Relaxed structures from a DFT study of In on P's site at the P core of the perfect 60° dislocation in InP (F-43m)

They can include metastable forms and reference structures, such as a clean host or a free molecule. Learned potentials proposed many of the starting structures, and made any amorphous part.

The defect in the dipole's cell (In289P287, charge +1, net moment 1 μB), relaxed in r2SCAN:
576
Lattice="19.6787 -20.5315 -0.9592 23.5939 20.5315 0.4259 0 0 16.707" pbc="T T T"
P 25.768 -0.476 -0.333
P 23.941 -3.853 -0.052
In 19.073 -2.979 -0.056
P 16.726 -3.881 0.04
In 26.352 -2.994 -0.047
P 21.717 -7.261 0.125
P 29.091 -7.196 0.145
In 24.123 -6.414 0.097
P 31.574 -3.574 0.096
P 21.512 -17.539 0.204
In 23.967 -16.66 0.201
P 24.136 -14.094 0.222
In 26.581 -13.261 0.235
P 26.644 -10.676 0.196
In 21.781 -9.822 0.198
In 29.077 -9.808 0.226
In 16.919 -6.425 0.199
In 31.517 -6.23 0.197
In 16.808 -16.691 0.263
P 16.954 -14.137 0.329
In 19.346 -13.247 0.256
P 19.383 -10.69 0.255
In 12.103 -3.088 0.32
In 14.634 -9.872 0.386
P 14.569 -7.342 0.392
In 34.198 -2.895 0.409
P 12.249 -10.717 0.527
In 9.835 -6.577 0.627
P 42.121 -0.473 0.58
In 37.46 0.433 0.613
P 7.42 -7.315 0.746
P 34.989 -0.417 0.696
P 9.811 -4.067 0.759
P 38.001 2.952 0.765
In 5.338 -2.932 0.921
In 33.452 4.062 0.938
In 35.86 7.298 0.883
P 33.444 6.568 0.997
P 6.014 -0.435 1.147
In 1.292 0.464 1.104
P 31.093 3.183 1.067
In 31.024 10.694 1.096
In 8.535 0.413 1.186
P 9.224 2.905 1.193
In 28.667 7.356 1.171
P 28.626 9.881 1.199
In 11.814 3.654 1.336
P 11.776 6.277 1.28
P 26.319 6.422 1.302
In 14.199 7.22 1.337
P 14.209 9.83 1.267
P 21.488 9.813 1.342
In 16.647 10.674 1.331
In 23.885 10.69 1.304
P 23.944 13.246 1.341
P 16.722 13.255 1.329
In 26.336 14.149 1.291
In 26.457 3.878 1.358
P 19.126 6.396 1.391
In 21.531 7.253 1.373
In 19.168 14.09 1.366
P 19.39 16.652 1.432
P 26.528 16.7 1.387
In 21.846 17.539 1.434
P 16.883 2.967 1.472
P 24.117 2.957 1.475
In 19.292 3.835 1.487
P 14.99 -0.534 1.623
P 22.179 -0.465 1.745
P 29.323 -0.424 1.718
In 17.338 0.429 1.676
In 24.542 0.426 1.722
In 22.677 -2.992 2.012
In 31.419 0.86 2.027
P 20.294 -3.853 2.051
P 27.683 -3.809 2.077
In 15.516 -3.039 2.116
In 30.122 -2.899 2.123
P 25.378 -7.251 2.197
In 20.496 -6.406 2.207
In 27.799 -6.387 2.216
P 17.936 -17.579 2.342
In 20.353 -16.663 2.298
P 20.525 -14.106 2.339
In 22.94 -13.236 2.31
P 22.994 -10.671 2.288
P 30.278 -10.723 2.33
In 18.195 -9.826 2.345
In 25.415 -9.825 2.278
P 18.116 -7.277 2.29
P 32.728 -7.165 2.31
In 15.809 -13.247 2.427
P 13.208 -3.954 2.435
P 15.817 -10.709 2.463
In 13.363 -6.485 2.474
In 35.2 -6.392 2.455
P 35.385 -3.814 2.504
In 11.05 -9.902 2.624
In 37.9 -2.997 2.565
P 11.012 -7.388 2.694
P 38.554 -0.49 2.693
In 41.004 0.426 2.674
In 34.043 0.681 2.828
In 6.285 -6.444 2.856
In 8.773 -3.174 2.904
In 36.951 3.918 2.865
P 6.375 -3.907 2.98
P 34.559 3.161 3.005
P 37.015 6.445 2.956
In 32.263 7.376 3.099
P 2.425 -0.431 3.186
In 4.886 0.466 3.229
P 5.477 2.99 3.246
In 29.92 4.051 3.167
P 29.872 6.559 3.246
P 32.221 9.89 3.168
P 9.548 -0.733 3.256
In 7.988 3.796 3.282
P 8.105 6.378 3.288
In 13.005 10.745 3.341
In 27.448 10.725 3.3
P 13.157 2.861 3.44
P 15.461 6.378 3.44
In 10.564 7.194 3.358
In 25.121 7.28 3.394
P 17.864 9.812 3.424
P 25.072 9.829 3.384
In 20.285 10.665 3.432
P 27.482 13.263 3.362
In 22.774 14.108 3.438
P 27.652 3.009 3.452
In 15.58 3.797 3.529
P 22.743 6.395 3.464
In 17.885 7.239 3.47
P 20.359 13.229 3.451
P 22.997 16.664 3.514
In 25.414 17.585 3.488
In 13.613 0.3 3.576
P 20.53 2.966 3.595
In 22.91 3.842 3.552
P 18.571 -0.456 3.805
P 25.767 -0.475 3.846
In 20.944 0.427 3.802
In 28.082 0.497 3.768
P 23.941 -3.851 4.125
In 19.066 -2.979 4.118
In 26.352 -2.993 4.13
P 16.72 -3.884 4.224
P 21.718 -7.259 4.301
P 29.091 -7.196 4.323
In 24.124 -6.412 4.273
P 31.574 -3.575 4.272
P 21.514 -17.538 4.38
In 16.807 -16.689 4.436
In 23.971 -16.66 4.375
P 24.138 -14.094 4.399
In 26.583 -13.265 4.414
In 19.345 -13.243 4.43
P 19.383 -10.687 4.429
P 26.645 -10.679 4.374
In 21.781 -9.819 4.373
In 29.078 -9.808 4.406
In 16.914 -6.427 4.379
In 31.517 -6.23 4.375
P 11.441 -0.655 4.405
P 16.954 -14.137 4.502
In 14.626 -9.854 4.554
P 14.554 -7.321 4.552
In 12.072 -3.111 4.573
In 34.196 -2.898 4.584
P 12.244 -10.706 4.697
In 9.822 -6.617 4.808
P 42.126 -0.471 4.755
In 37.458 0.434 4.784
P 7.409 -7.331 4.929
P 34.992 -0.422 4.87
P 38.001 2.952 4.939
P 9.805 -4.125 4.962
In 5.353 -2.938 5.091
In 33.452 4.066 5.114
In 35.859 7.307 5.057
P 31.095 3.184 5.241
P 33.444 6.572 5.171
P 6.048 -0.454 5.3
In 8.582 0.387 5.327
In 1.304 0.463 5.278
In 28.664 7.351 5.348
In 31.018 10.683 5.274
P 9.221 2.897 5.374
P 14.209 9.824 5.443
P 28.621 9.876 5.377
In 11.799 3.619 5.497
In 26.455 3.876 5.535
P 11.777 6.258 5.455
P 26.316 6.42 5.479
In 14.193 7.212 5.513
In 21.527 7.251 5.549
P 21.489 9.811 5.518
In 16.646 10.671 5.507
In 23.886 10.689 5.48
P 23.95 13.246 5.516
P 16.722 13.253 5.506
In 19.168 14.089 5.542
In 26.343 14.148 5.464
P 16.87 2.96 5.647
P 19.122 6.39 5.567
P 19.392 16.651 5.608
P 26.542 16.698 5.558
In 21.848 17.541 5.609
P 14.944 -0.542 5.74
P 24.115 2.956 5.653
In 19.279 3.828 5.663
In 17.291 0.415 5.846
P 22.174 -0.466 5.924
P 29.325 -0.425 5.892
In 24.538 0.425 5.901
P 20.29 -3.854 6.225
In 22.674 -2.994 6.188
In 31.425 0.857 6.188
P 27.685 -3.809 6.253
In 15.51 -3.015 6.294
In 30.123 -2.899 6.3
P 25.379 -7.249 6.372
In 20.495 -6.406 6.382
In 27.8 -6.387 6.394
P 17.934 -17.579 6.514
In 20.349 -16.658 6.468
P 20.522 -14.101 6.512
In 22.937 -13.23 6.482
P 22.993 -10.667 6.463
P 30.277 -10.733 6.507
In 18.194 -9.829 6.522
In 25.415 -9.822 6.452
P 18.116 -7.28 6.466
P 32.726 -7.169 6.486
In 15.81 -13.248 6.598
P 15.815 -10.71 6.625
In 35.197 -6.394 6.631
P 13.227 -3.98 6.644
In 13.365 -6.502 6.657
P 35.379 -3.816 6.68
In 37.893 -2.998 6.736
In 11.05 -9.912 6.806
In 40.984 0.429 6.836
P 11.013 -7.402 6.878
P 38.54 -0.49 6.866
In 6.282 -6.446 7.037
In 34.045 0.678 6.998
In 36.951 3.918 7.04
In 8.77 -3.176 7.085
P 37.014 6.445 7.128
P 6.37 -3.91 7.163
P 34.559 3.159 7.179
In 29.922 4.046 7.344
In 32.262 7.372 7.277
P 32.22 9.885 7.345
P 2.445 -0.432 7.356
In 4.923 0.454 7.385
P 5.476 2.986 7.42
P 29.872 6.554 7.422
P 9.53 -0.735 7.467
In 7.986 3.782 7.46
P 8.106 6.368 7.466
In 10.568 7.18 7.531
In 13.003 10.739 7.517
In 27.445 10.722 7.478
P 27.479 13.26 7.54
P 13.145 2.843 7.608
P 27.652 3.007 7.628
P 15.456 6.369 7.616
P 22.739 6.391 7.64
In 17.88 7.233 7.646
In 25.117 7.277 7.571
P 17.862 9.807 7.6
P 25.068 9.826 7.562
In 20.283 10.663 7.607
P 20.36 13.228 7.626
In 22.777 14.107 7.611
In 13.572 0.271 7.704
In 15.564 3.786 7.703
In 22.904 3.838 7.728
P 23.003 16.664 7.686
In 25.423 17.586 7.657
P 20.523 2.963 7.771
In 28.088 0.497 7.943
P 18.549 -0.461 7.972
P 25.773 -0.476 8.018
In 20.925 0.423 7.975
P 23.943 -3.854 8.299
In 19.064 -2.981 8.293
In 26.353 -2.994 8.306
In 24.124 -6.414 8.449
P 16.72 -3.884 8.396
P 31.574 -3.576 8.449
P 21.507 -17.537 8.548
In 23.961 -16.647 8.538
P 26.643 -10.674 8.548
P 21.718 -7.262 8.475
P 29.091 -7.198 8.499
In 16.808 -16.693 8.612
P 24.133 -14.085 8.569
In 26.579 -13.258 8.582
In 19.346 -13.247 8.608
P 19.383 -10.691 8.605
In 21.781 -9.822 8.55
In 29.078 -9.811 8.581
In 16.915 -6.427 8.554
In 31.516 -6.231 8.551
P 11.421 -0.662 8.611
P 16.954 -14.139 8.675
In 14.633 -9.88 8.726
P 14.567 -7.353 8.718
In 12.062 -3.116 8.75
In 34.196 -2.895 8.762
P 12.246 -10.72 8.876
P 42.098 -0.473 8.915
In 9.821 -6.623 8.987
P 34.987 -0.417 9.049
In 37.458 0.434 8.965
P 7.407 -7.338 9.107
P 9.798 -4.131 9.148
P 38 2.952 9.116
In 35.86 7.295 9.234
In 5.343 -2.938 9.269
In 33.452 4.059 9.29
P 33.444 6.565 9.348
In 1.26 0.471 9.413
P 31.095 3.178 9.419
P 6.037 -0.454 9.489
In 8.588 0.372 9.544
In 28.663 7.349 9.523
In 31.016 10.677 9.45
P 9.214 2.886 9.562
P 11.776 6.242 9.634
P 14.206 9.818 9.62
P 28.619 9.873 9.554
In 26.337 14.144 9.64
In 11.792 3.597 9.667
In 26.455 3.875 9.71
P 19.117 6.383 9.744
P 26.315 6.418 9.655
In 14.189 7.204 9.687
In 21.522 7.246 9.726
P 21.484 9.807 9.695
In 16.643 10.666 9.682
In 23.882 10.686 9.656
P 16.719 13.249 9.681
P 23.945 13.243 9.692
In 19.164 14.086 9.715
P 26.534 16.694 9.734
P 16.86 2.949 9.822
P 24.115 2.955 9.827
In 19.271 3.82 9.84
P 19.383 16.648 9.779
In 21.836 17.537 9.773
P 14.909 -0.552 9.927
In 17.268 0.399 10.017
P 22.183 -0.469 10.085
P 29.325 -0.426 10.07
In 24.543 0.424 10.07
P 20.296 -3.858 10.397
P 27.683 -3.811 10.43
In 22.678 -2.996 10.362
In 31.422 0.857 10.384
P 25.377 -7.251 10.55
In 15.525 -3.014 10.473
In 30.122 -2.9 10.477
In 20.351 -16.667 10.646
P 22.992 -10.671 10.641
In 25.413 -9.825 10.63
P 18.119 -7.284 10.639
In 20.498 -6.409 10.557
In 27.799 -6.388 10.569
P 17.934 -17.58 10.693
P 20.523 -14.108 10.691
In 22.938 -13.236 10.663
P 30.277 -10.735 10.683
In 18.196 -9.832 10.698
P 32.727 -7.169 10.663
In 15.812 -13.258 10.776
P 15.819 -10.722 10.802
In 13.375 -6.558 10.819
In 35.198 -6.394 10.807
P 13.257 -4.038 10.774
P 35.384 -3.816 10.856
In 37.899 -2.998 10.916
In 11.049 -9.928 10.982
P 38.553 -0.492 11.044
In 41.003 0.425 11.022
P 11.011 -7.419 11.054
In 6.276 -6.456 11.213
In 34.046 0.679 11.184
In 36.952 3.915 11.219
P 6.358 -3.918 11.339
In 8.76 -3.199 11.272
P 37.014 6.442 11.309
P 34.559 3.159 11.358
P 2.349 -0.43 11.501
In 4.775 0.492 11.474
In 29.92 4.043 11.518
In 32.26 7.363 11.452
P 32.217 9.875 11.521
P 5.458 2.995 11.582
In 7.974 3.806 11.628
P 8.098 6.384 11.638
P 29.869 6.55 11.598
P 9.49 -0.751 11.733
In 10.565 7.176 11.703
In 25.118 7.276 11.747
P 25.066 9.825 11.737
In 13.002 10.739 11.692
In 27.442 10.719 11.654
P 27.472 13.257 11.717
P 13.139 2.838 11.802
P 27.65 3.004 11.803
P 15.452 6.364 11.794
P 22.74 6.392 11.815
In 17.878 7.23 11.823
P 17.858 9.804 11.776
In 20.278 10.659 11.783
P 20.351 13.224 11.801
In 22.765 14.103 11.785
In 25.387 17.579 11.818
P 20.528 2.963 11.944
In 15.572 3.783 11.886
In 22.907 3.84 11.903
P 22.975 16.659 11.856
In 13.665 0.306 11.962
P 18.585 -0.464 12.12
In 20.952 0.425 12.138
In 28.082 0.493 12.12
P 25.767 -0.478 12.195
P 23.941 -3.854 12.477
In 19.078 -2.982 12.467
In 26.351 -2.996 12.483
In 24.123 -6.415 12.626
P 16.735 -3.89 12.566
P 31.575 -3.575 12.626
P 21.509 -17.54 12.732
In 23.964 -16.664 12.722
P 26.642 -10.676 12.727
In 21.781 -9.823 12.729
P 21.717 -7.262 12.654
P 29.091 -7.197 12.675
In 16.92 -6.433 12.727
In 31.517 -6.231 12.727
P 11.479 -0.809 12.708
In 16.809 -16.692 12.792
P 24.135 -14.097 12.751
In 26.578 -13.26 12.764
In 19.346 -13.248 12.785
P 19.382 -10.691 12.784
In 29.077 -9.809 12.755
P 16.953 -14.139 12.858
In 14.637 -9.893 12.904
P 14.576 -7.366 12.894
In 12.088 -3.305 12.882
In 34.199 -2.898 12.938
P 12.246 -10.72 13.057
P 42.118 -0.474 13.108
In 37.467 0.431 13.141
In 9.813 -6.66 13.166
P 34.998 -0.423 13.225
P 7.395 -7.353 13.283
P 9.778 -4.168 13.33
P 38.002 2.951 13.294
In 5.291 -2.948 13.421
In 35.859 7.295 13.413
In 33.451 4.061 13.469
P 33.442 6.566 13.527
P 5.805 -0.426 13.578
In 8.233 0.423 13.609
In 1.291 0.463 13.629
P 31.093 3.18 13.596
In 31.011 10.663 13.625
P 9.17 2.865 13.718
In 28.661 7.342 13.7
P 28.613 9.865 13.73
P 11.768 6.236 13.812
P 26.312 6.415 13.831
P 14.204 9.818 13.795
In 23.881 10.685 13.832
In 26.324 14.141 13.813
In 11.779 3.591 13.859
In 26.454 3.872 13.886
P 19.124 6.393 13.92
In 14.187 7.204 13.864
In 21.528 7.25 13.901
P 21.484 9.809 13.871
In 16.642 10.667 13.859
P 23.934 13.241 13.867
P 16.719 13.25 13.858
In 19.165 14.087 13.894
P 26.491 16.691 13.9
P 16.88 2.958 14.001
P 24.114 2.953 14.003
In 19.287 3.833 14.015
P 19.388 16.649 13.96
In 21.843 17.539 13.961
P 15.018 -0.522 14.117
P 29.323 -0.427 14.246
In 17.362 0.415 14.175
P 22.176 -0.468 14.268
In 24.54 0.422 14.251
In 22.676 -2.995 14.541
In 31.424 0.853 14.541
P 20.293 -3.855 14.579
P 27.683 -3.81 14.607
In 15.54 -3.011 14.631
P 25.377 -7.25 14.727
In 20.497 -6.407 14.737
In 27.799 -6.388 14.746
In 30.122 -2.9 14.653
In 20.352 -16.665 14.828
In 22.939 -13.238 14.84
P 22.993 -10.672 14.818
In 25.413 -9.824 14.808
P 18.117 -7.282 14.819
P 32.727 -7.168 14.84
P 17.935 -17.58 14.873
P 20.523 -14.107 14.869
P 30.277 -10.729 14.858
In 18.195 -9.831 14.877
In 15.811 -13.252 14.958
P 15.816 -10.714 14.991
In 13.392 -6.571 15.001
In 35.199 -6.393 14.985
P 13.286 -4.052 14.967
P 35.384 -3.815 15.035
In 37.899 -2.998 15.095
In 11.049 -9.921 15.164
P 11.019 -7.41 15.237
P 38.552 -0.491 15.226
In 41.001 0.425 15.204
In 6.245 -6.485 15.384
In 8.651 -3.239 15.418
In 11.421 -0.675 15.373
In 34.045 0.677 15.352
In 36.951 3.915 15.396
P 6.269 -3.954 15.498
P 34.559 3.158 15.535
P 37.015 6.442 15.486
In 32.26 7.368 15.632
P 8.983 -0.731 15.696
P 2.412 -0.433 15.719
In 29.92 4.044 15.698
P 32.219 9.881 15.7
In 4.87 0.473 15.761
P 5.469 2.992 15.774
In 7.978 3.794 15.803
P 8.1 6.377 15.818
P 29.87 6.552 15.776
In 27.434 10.706 15.831
In 10.561 7.186 15.877
In 25.116 7.271 15.925
P 25.059 9.818 15.915
In 13.003 10.741 15.868
P 27.446 13.24 15.891
P 13.178 2.883 15.996
P 27.65 3.006 15.981
P 15.468 6.396 15.97
P 22.738 6.39 15.993
In 17.894 7.249 15.999
P 17.866 9.819 15.953
In 20.287 10.669 15.961
P 20.358 13.232 15.98
In 22.773 14.108 15.967
P 22.992 16.664 16.043
In 25.408 17.583 16.017
P 20.53 2.964 16.122
In 15.604 3.823 16.061
In 22.909 3.838 16.08
In 13.825 0.352 16.198
P 18.576 -0.457 16.326
In 20.948 0.425 16.328
In 28.085 0.496 16.298
